Relaxed structures from a DFT study of these cases:
- a Si dangling bond (backed by three Si, a centre of the Pb family) with added F near the interface of SiO2 on Si(001) (model 3)
- a Si dangling bond (backed by three Si, a centre of the Pb family) near the interface of SiO2 on Si(001) (model 3)

They can include metastable forms and reference structures, such as a clean host or a free molecule. Learned potentials proposed many of the starting structures, and made any amorphous part.

A periodic cell (FH5O69Si133), relaxed in r2SCAN:
208
Lattice="10.8886 0 0 0 10.8886 0 0.5359 0.1607 30.0152" pbc="T T T"
O 2.815 8.191 0.147
O 8.322 2.704 0.239
Si 4.401 4.106 0.627
Si 1.66 7.099 0.6
Si 3.935 9.313 0.621
Si 1.289 1.285 0.712
Si 9.143 9.099 0.74
Si 7.251 1.562 0.766
Si 9.436 3.774 0.826
Si 7.454 7.377 0.763
Si 2.821 5.409 1.843
Si 5.58 8.209 1.938
Si 2.834 0.034 1.965
Si 8.326 5.519 1.963
Si 0.094 8.206 1.964
Si 5.678 2.771 2.051
Si 8.301 10.845 2.091
Si 0.046 2.617 2.171
Si 4.23 1.387 3.325
Si 1.49 4.087 3.318
Si 4.223 6.762 3.258
Si 1.458 9.568 3.342
Si 6.986 4.164 3.395
Si 9.717 6.79 3.373
Si 6.843 9.566 3.405
Si 9.631 1.267 3.515
Si 2.854 8.154 4.633
Si 2.858 2.739 4.69
Si 0.165 5.434 4.734
Si 5.56 5.47 4.719
Si 8.281 8.168 4.688
Si 5.534 0.042 4.762
Si 8.294 2.739 4.757
Si 0.146 10.848 4.813
Si 1.504 1.377 6.089
Si 6.916 1.394 6.109
Si 4.21 4.096 6.074
Si 9.682 4.077 6.097
Si 1.521 6.816 6.064
Si 6.931 6.824 6.08
Si 4.176 9.519 6.06
Si 9.632 9.497 6.109
Si 8.298 5.444 7.427
Si 2.863 5.459 7.446
Si 11.02 8.146 7.436
Si 5.56 8.187 7.435
Si 2.839 10.886 7.438
Si 0.14 2.718 7.464
Si 5.562 2.75 7.455
Si 8.287 10.9 7.451
Si 4.197 1.375 8.783
Si 9.651 1.363 8.829
Si 1.505 4.084 8.807
Si 6.943 4.097 8.811
Si 4.22 6.821 8.822
Si 9.667 6.786 8.794
Si 1.472 9.527 8.799
Si 6.91 9.551 8.807
Si 8.286 8.154 10.118
Si 2.869 2.729 10.17
Si 8.287 2.735 10.192
Si 11.024 5.426 10.158
Si 5.594 5.456 10.176
Si 2.839 8.187 10.173
Si 5.542 10.933 10.154
Si 11.015 10.879 10.178
Si 1.513 1.357 11.52
Si 6.871 1.401 11.544
Si 4.242 4.089 11.54
Si 9.674 4.09 11.548
Si 1.499 6.776 11.517
Si 6.96 6.816 11.534
Si 9.62 9.497 11.492
Si 4.187 9.59 11.524
Si 10.958 8.091 12.83
Si 5.577 8.224 12.817
Si 8.207 10.845 12.804
Si 11.054 2.71 12.866
Si 2.903 5.454 12.892
Si 8.32 5.456 12.924
Si 5.559 2.774 12.991
Si 2.848 10.929 12.951
Si 9.586 1.313 14.068
Si 1.425 9.442 14.13
Si 1.56 4.059 14.232
Si 4.281 6.891 14.207
Si 6.967 4.16 14.347
Si 9.664 6.796 14.332
Si 6.887 9.525 14.256
Si 4.196 1.413 14.39
Si 10.88 10.761 15.387
Si 8.377 2.679 15.539
Si 2.805 8.173 15.52
Si 11.098 5.392 15.597
Si 8.272 8.204 15.644
Si 5.764 5.759 15.656
Si 5.584 10.904 15.681
Si 3.042 2.981 15.766
O 1.052 0.927 16.061
Si 10.106 3.651 16.794
Si 7.266 1.155 16.934
Si 4.216 4.634 16.876
Si 1.786 6.563 16.897
Si 4.021 9.604 16.892
Si 9.41 9.768 16.918
Si 0.82 2.011 17.241
Si 6.925 7.129 17.248
O 2.327 2.627 17.256
O 3.014 5.618 17.434
O 8.346 10.912 17.447
F 3.035 10.588 17.713
O 6.744 1.997 18.233
O 5.009 4.013 18.156
H 9.698 4.037 18.156
O 1.071 7.213 18.208
O 9.987 8.999 18.249
Si 5.392 8.518 18.398
O 11.18 1.196 18.535
Si 6.305 3.406 18.895
O 7.551 4.455 18.914
O 9.558 6.438 18.959
Si 10.616 7.678 18.963
Si 7.982 6.02 19.134
O 5.979 9.816 19.244
O 4.796 7.493 19.544
Si 10.917 1.218 20.126
O 5.843 3.122 20.401
O 9.328 1.159 20.497
O 11.042 8.112 20.462
O 0.669 2.589 20.662
O 7.706 6.322 20.721
Si 5.65 10.393 20.73
O 0.701 10.761 20.746
O 4.669 0.783 20.774
O 3.256 2.95 21.026
Si 4.567 7.653 21.147
Si 4.718 2.333 21.245
O 1.586 4.953 21.397
Si 10.94 9.427 21.401
O 7.041 10.872 21.373
O 3.039 7.249 21.48
O 4.919 9.19 21.545
Si 8.598 0.239 21.629
Si 1.776 3.333 21.564
O 9.36 9.7 21.661
O 5.516 6.672 22.003
Si 7.014 6.101 22.177
Si 2.329 6.059 22.315
O 6.994 4.542 22.638
O 5.216 2.51 22.78
O 0.8 9.159 22.799
O 8.747 0.966 23.057
O 1.501 2.817 23.068
O 3.473 5.231 23.11
O 1.347 6.681 23.43
O 7.728 6.953 23.357
Si 6.211 3.491 23.606
H 1.959 3.223 23.811
Si 0.675 8.049 23.963
O 10.03 7.733 24.268
Si 8.094 1.2 24.507
O 7.214 2.558 24.462
Si 3.921 5.111 24.647
O 5.344 4.36 24.664
Si 8.589 7.205 24.703
O 7.188 10.791 24.917
O 2.75 4.197 25.31
O 4.039 6.567 25.325
O 1.37 8.592 25.299
O 9.322 1.418 25.536
O 8.723 5.799 25.515
O 7.956 8.351 25.667
O 5.44 8.818 25.717
Si 6.886 9.544 25.917
H 2.832 10.584 25.852
O 0.76 2.681 26.158
Si 4.545 7.651 26.421
Si 2.152 9.426 26.44
Si 10.16 2.225 26.649
Si 2.039 3.557 26.612
O 9.36 3.6 26.989
Si 8.973 5.179 26.99
O 3.258 8.394 27.068
O 3.123 2.604 27.334
O 5.296 4.139 27.417
O 6.933 10.168 27.42
O 5.406 6.821 27.526
O 1.638 4.774 27.588
O 1.104 9.956 27.558
O 5.38 1.433 27.732
O 10.188 6.022 27.686
O 7.609 5.352 27.833
O 10.361 1.187 27.885
Si 4.574 2.805 28.01
Si 6.024 5.433 28.097
Si 6.157 0.218 28.486
Si 0.582 5.522 28.552
Si 11.03 10.761 28.577
O 9.919 9.737 29.178
O 1.377 6.723 29.285
H 7.703 7.301 29.344
O 5.099 10.181 29.295
O 7.216 0.916 29.48
O 4.421 3.098 29.598
O 10.912 4.443 29.609
H 2.344 2.385 29.729
O 5.762 5.349 29.702
O 0.96 0.328 29.891

A periodic cell (FH5O69Si133), relaxed in r2SCAN:
208
Lattice="10.8886 0 0 0 10.8886 0 0.5359 0.1607 30.0152" pbc="T T T"
O 2.818 8.195 0.14
O 8.324 2.71 0.235
Si 4.408 4.105 0.631
Si 1.662 7.106 0.594
Si 3.936 9.318 0.615
Si 1.293 1.293 0.707
Si 9.149 9.102 0.738
Si 7.257 1.567 0.766
Si 9.438 3.781 0.822
Si 7.461 7.384 0.755
Si 2.825 5.414 1.834
Si 5.586 8.215 1.927
Si 2.841 0.041 1.955
Si 8.331 5.526 1.955
Si 0.102 8.214 1.96
Si 5.688 2.775 2.052
Si 8.312 10.85 2.087
Si 0.053 2.628 2.163
Si 4.232 6.766 3.245
Si 4.238 1.389 3.316
Si 1.498 4.094 3.309
Si 1.471 9.576 3.333
Si 6.996 4.171 3.388
Si 9.725 6.796 3.363
Si 6.851 9.57 3.394
Si 9.643 1.274 3.507
Si 2.868 8.159 4.618
Si 5.544 0.047 4.75
Si 2.868 2.744 4.675
Si 8.306 2.747 4.747
Si 0.174 5.441 4.722
Si 5.57 5.477 4.708
Si 8.292 8.174 4.674
Si 0.164 10.858 4.801
Si 1.534 6.822 6.046
Si 4.19 9.521 6.046
Si 1.519 1.388 6.08
Si 6.928 1.399 6.092
Si 4.221 4.098 6.056
Si 9.693 4.087 6.086
Si 6.944 6.83 6.066
Si 9.651 9.503 6.087
Si 5.573 2.755 7.436
Si 2.875 5.462 7.423
Si 8.313 5.454 7.418
Si 0.147 8.153 7.415
Si 5.579 8.194 7.42
Si 2.854 10.889 7.421
Si 8.31 10.909 7.421
Si 0.155 2.734 7.451
Si 4.218 1.371 8.763
Si 9.665 1.375 8.803
Si 1.517 4.101 8.796
Si 6.952 4.103 8.79
Si 4.233 6.821 8.792
Si 9.688 6.8 8.78
Si 1.484 9.533 8.779
Si 6.952 9.553 8.777
Si 2.876 2.723 10.137
Si 2.856 8.185 10.138
Si 8.318 8.167 10.114
Si 5.599 10.936 10.111
Si 11.019 10.886 10.149
Si 8.302 2.745 10.166
Si 5.604 5.464 10.151
Si 11.041 5.452 10.155
Si 4.255 9.565 11.444
Si 1.515 1.353 11.485
Si 6.909 1.4 11.526
Si 4.247 4.082 11.493
Si 9.675 4.108 11.523
Si 1.511 6.815 11.519
Si 6.984 6.816 11.507
Si 9.641 9.526 11.498
Si 11.048 2.718 12.825
Si 2.912 5.442 12.844
Si 5.612 8.215 12.796
Si 2.928 10.912 12.822
Si 8.234 10.864 12.832
Si 5.58 2.781 12.937
Si 8.322 5.467 12.92
Si 10.993 8.164 12.862
Si 9.578 1.388 14.092
Si 4.365 6.792 14.148
Si 1.684 9.382 14.085
Si 1.53 4.078 14.173
Si 4.203 1.406 14.283
Si 6.954 4.147 14.335
Si 9.652 6.844 14.311
Si 6.882 9.536 14.26
O 1.073 10.26 15.317
Si 11.052 5.402 15.536
Si 2.932 8.024 15.468
Si 8.321 2.696 15.572
Si 5.517 10.907 15.648
Si 2.943 2.876 15.652
Si 5.714 5.659 15.677
Si 8.235 8.195 15.663
Si 10.675 0.259 15.772
Si 10.021 3.752 16.807
Si 1.727 6.538 16.845
Si 7.143 1.163 16.949
O 2.114 2.182 16.91
Si 4.088 4.535 16.86
Si 3.99 9.556 16.86
Si 9.245 9.803 16.997
Si 0.52 1.917 17.164
Si 6.859 7.099 17.237
O 2.875 5.506 17.416
O 8.106 10.858 17.54
F 2.899 10.465 17.625
H 9.608 4.194 18.145
O 0.989 7.25 18.113
O 6.627 2.019 18.236
O 4.871 3.98 18.174
O 9.891 9.026 18.292
Si 5.346 8.514 18.408
O 11.124 1.315 18.639
Si 6.19 3.418 18.913
O 7.432 4.471 18.924
Si 10.561 7.69 18.938
O 9.499 6.452 18.951
Si 7.922 6.026 19.132
O 5.932 9.791 19.279
O 4.734 7.479 19.539
Si 10.841 1.228 20.207
O 5.737 3.137 20.42
O 11.04 8.098 20.429
O 9.244 1.113 20.529
O 7.674 6.328 20.724
O 4.641 0.765 20.804
Si 5.6 10.36 20.767
O 0.645 10.753 20.765
O 0.544 2.568 20.854
O 3.166 2.881 21.088
Si 4.512 7.626 21.146
Si 4.652 2.312 21.282
Si 10.911 9.395 21.392
O 6.989 10.8 21.443
O 1.536 4.915 21.474
O 2.99 7.203 21.482
O 4.841 9.162 21.56
Si 8.552 0.171 21.661
Si 1.712 3.298 21.677
O 9.325 9.636 21.661
O 5.478 6.653 21.993
Si 6.979 6.092 22.175
Si 2.304 6.03 22.356
O 6.968 4.529 22.624
O 5.182 2.499 22.805
O 0.784 9.12 22.783
O 8.747 0.893 23.086
O 3.469 5.213 23.13
O 1.501 2.814 23.2
O 7.683 6.942 23.363
O 1.35 6.666 23.488
Si 6.2 3.48 23.605
H 1.997 3.233 23.911
Si 0.651 8.038 23.971
O 10.001 7.717 24.247
O 7.22 2.548 24.439
Si 8.09 1.185 24.522
O 5.355 4.355 24.677
Si 3.93 5.104 24.665
Si 8.563 7.195 24.697
O 7.169 10.796 24.949
O 2.765 4.192 25.339
O 4.049 6.565 25.33
O 1.319 8.612 25.308
O 9.319 1.422 25.547
O 8.708 5.792 25.511
O 7.941 8.344 25.667
O 5.426 8.825 25.741
H 2.832 10.573 25.838
Si 6.878 9.538 25.935
O 0.758 2.689 26.187
Si 4.532 7.651 26.432
Si 2.136 9.43 26.436
Si 2.043 3.556 26.637
Si 10.154 2.231 26.66
O 9.347 3.602 26.996
Si 8.966 5.182 26.988
O 3.23 8.383 27.06
O 3.125 2.597 27.354
O 5.295 4.143 27.424
O 6.943 10.154 27.44
O 5.39 6.825 27.543
O 1.651 4.782 27.604
O 1.109 9.979 27.562
O 5.395 1.437 27.726
O 10.191 6.024 27.672
O 7.605 5.366 27.834
O 10.349 1.195 27.898
Si 4.583 2.803 28.016
Si 6.022 5.439 28.103
Si 6.162 0.219 28.488
Si 0.58 5.532 28.549
Si 11.027 10.771 28.582
O 9.922 9.736 29.175
O 1.367 6.738 29.284
H 7.716 7.307 29.336
O 5.092 10.19 29.288
O 7.217 0.917 29.487
O 4.436 3.089 29.605
O 10.908 4.452 29.603
H 2.346 2.386 29.718
O 5.769 5.35 29.709
O 0.952 0.336 29.901

A periodic cell (FH5O69Si133), relaxed in HSE06:
208
Lattice="10.8886 0 0 0 10.8886 0 0.5359 0.1607 30.0152" pbc="T T T"
O 2.823 8.183 0.18
O 8.319 2.705 0.274
Si 4.41 4.113 0.641
Si 1.67 7.092 0.626
Si 3.94 9.306 0.649
Si 1.295 1.275 0.729
Si 7.251 1.56 0.789
Si 7.467 7.377 0.8
Si 9.155 9.101 0.765
Si 9.436 3.771 0.856
Si 2.835 5.411 1.868
Si 2.83 0.021 1.989
Si 8.33 5.515 1.995
Si 0.1 8.2 1.985
Si 5.586 8.206 1.964
Si 5.676 2.768 2.066
Si 8.304 10.843 2.111
Si 0.051 2.609 2.187
Si 4.228 1.382 3.339
Si 1.496 4.082 3.33
Si 4.229 6.761 3.281
Si 6.983 4.16 3.412
Si 9.722 6.788 3.394
Si 1.459 9.56 3.365
Si 6.847 9.565 3.423
Si 9.634 1.264 3.531
Si 2.857 8.149 4.649
Si 2.86 2.735 4.701
Si 0.172 5.429 4.745
Si 5.562 5.466 4.735
Si 8.284 8.165 4.699
Si 5.535 0.041 4.773
Si 8.295 2.736 4.767
Si 0.147 10.844 4.826
Si 1.505 1.375 6.097
Si 6.917 1.392 6.116
Si 4.211 4.093 6.083
Si 9.684 4.074 6.102
Si 1.524 6.812 6.074
Si 6.934 6.822 6.089
Si 4.178 9.517 6.069
Si 9.632 9.494 6.118
Si 8.301 5.441 7.429
Si 0.132 8.142 7.438
Si 5.561 8.185 7.439
Si 2.84 10.883 7.442
Si 0.14 2.716 7.467
Si 5.564 2.747 7.457
Si 2.864 5.456 7.452
Si 8.286 10.898 7.454
Si 4.198 1.373 8.781
Si 9.65 1.361 8.828
Si 1.504 4.082 8.806
Si 6.944 4.095 8.809
Si 4.22 6.82 8.822
Si 9.668 6.784 8.792
Si 1.471 9.524 8.797
Si 6.91 9.55 8.807
Si 8.286 8.152 10.111
Si 5.542 10.932 10.149
Si 2.869 2.727 10.163
Si 8.285 2.732 10.186
Si 11.024 5.426 10.153
Si 5.595 5.454 10.168
Si 2.837 8.186 10.168
Si 11.014 10.876 10.17
Si 1.512 1.354 11.506
Si 6.869 1.4 11.537
Si 4.241 4.088 11.527
Si 9.671 4.09 11.535
Si 1.497 6.776 11.51
Si 6.959 6.815 11.522
Si 9.619 9.496 11.481
Si 4.184 9.59 11.513
Si 11.052 2.708 12.844
Si 10.956 8.094 12.819
Si 5.572 8.222 12.799
Si 8.204 10.84 12.791
Si 2.904 5.452 12.877
Si 8.316 5.455 12.906
Si 2.845 10.927 12.936
Si 5.555 2.774 12.977
Si 9.587 1.313 14.043
Si 1.424 9.446 14.117
Si 1.555 4.056 14.205
Si 4.28 6.891 14.19
Si 6.878 9.521 14.237
Si 6.961 4.162 14.325
Si 9.655 6.797 14.311
Si 4.189 1.412 14.372
Si 10.87 10.763 15.367
Si 8.373 2.679 15.503
Si 2.805 8.172 15.5
Si 11.095 5.393 15.559
Si 5.76 5.759 15.638
Si 8.253 8.193 15.624
Si 3.027 2.978 15.742
Si 5.578 10.903 15.658
O 1.028 0.916 16.07
Si 10.096 3.659 16.751
Si 4.207 4.63 16.847
Si 7.263 1.158 16.9
Si 1.779 6.558 16.866
Si 4.027 9.595 16.876
Si 9.392 9.761 16.881
Si 0.803 2.023 17.227
O 2.31 2.632 17.226
Si 6.918 7.12 17.241
O 3.007 5.614 17.399
O 8.337 10.911 17.406
F 3.042 10.569 17.701
O 5.01 4.014 18.12
H 9.674 4.062 18.103
O 6.744 2.008 18.191
O 1.053 7.201 18.17
O 9.977 8.987 18.201
Si 5.391 8.514 18.393
O 11.16 1.249 18.541
Si 6.297 3.406 18.867
O 7.541 4.454 18.903
Si 10.608 7.679 18.93
O 9.548 6.443 18.951
Si 7.979 6.014 19.129
O 5.972 9.812 19.235
O 4.797 7.496 19.542
Si 10.907 1.243 20.131
O 5.823 3.113 20.366
O 11.045 8.135 20.417
O 9.323 1.181 20.514
O 0.66 2.602 20.685
O 7.711 6.306 20.718
Si 5.647 10.392 20.718
O 0.691 10.778 20.725
O 4.664 0.779 20.762
O 3.248 2.944 21.027
Si 4.577 7.657 21.145
Si 4.712 2.328 21.226
O 1.593 4.954 21.421
Si 10.934 9.438 21.366
O 7.039 10.873 21.354
O 3.054 7.242 21.48
O 4.919 9.194 21.537
Si 8.593 0.238 21.622
Si 1.778 3.335 21.58
O 9.354 9.701 21.62
O 5.537 6.693 22.003
Si 7.026 6.102 22.177
Si 2.336 6.068 22.326
O 6.978 4.546 22.641
O 5.22 2.506 22.754
O 0.784 9.165 22.766
O 8.739 0.926 23.066
O 1.515 2.813 23.081
O 3.472 5.246 23.13
O 1.35 6.707 23.425
O 7.758 6.938 23.356
Si 6.202 3.482 23.594
H 1.957 3.227 23.826
Si 0.677 8.076 23.948
O 10.04 7.756 24.282
O 7.21 2.548 24.437
Si 8.091 1.195 24.509
O 5.326 4.324 24.664
Si 3.921 5.104 24.662
Si 8.603 7.214 24.707
O 7.183 10.8 24.948
O 2.739 4.208 25.328
O 4.067 6.552 25.342
O 1.386 8.645 25.262
O 9.32 1.438 25.528
O 8.75 5.819 25.532
O 7.952 8.359 25.659
O 5.441 8.814 25.747
Si 6.884 9.546 25.937
H 2.855 10.603 25.897
O 0.765 2.678 26.178
Si 4.545 7.643 26.438
Si 2.155 9.435 26.442
Si 2.039 3.559 26.629
Si 10.159 2.227 26.651
O 9.367 3.606 26.993
Si 8.984 5.185 27.002
O 3.243 8.379 27.058
O 3.134 2.616 27.344
O 5.319 4.133 27.435
O 6.926 10.167 27.441
O 1.631 4.762 27.614
O 5.396 6.814 27.55
O 1.092 9.944 27.555
O 10.196 6.017 27.714
O 5.375 1.431 27.77
O 7.614 5.366 27.832
O 10.351 1.172 27.873
Si 4.581 2.811 28.029
Si 6.034 5.433 28.111
Si 6.158 0.216 28.513
Si 0.584 5.514 28.581
Si 11.03 10.758 28.577
O 9.932 9.738 29.206
O 1.39 6.704 29.318
O 5.11 10.179 29.331
H 7.719 7.29 29.384
O 7.217 0.915 29.504
O 4.414 3.12 29.61
O 10.908 4.446 29.642
O 5.78 5.345 29.716
H 2.385 2.381 29.776
O 0.973 0.345 29.874
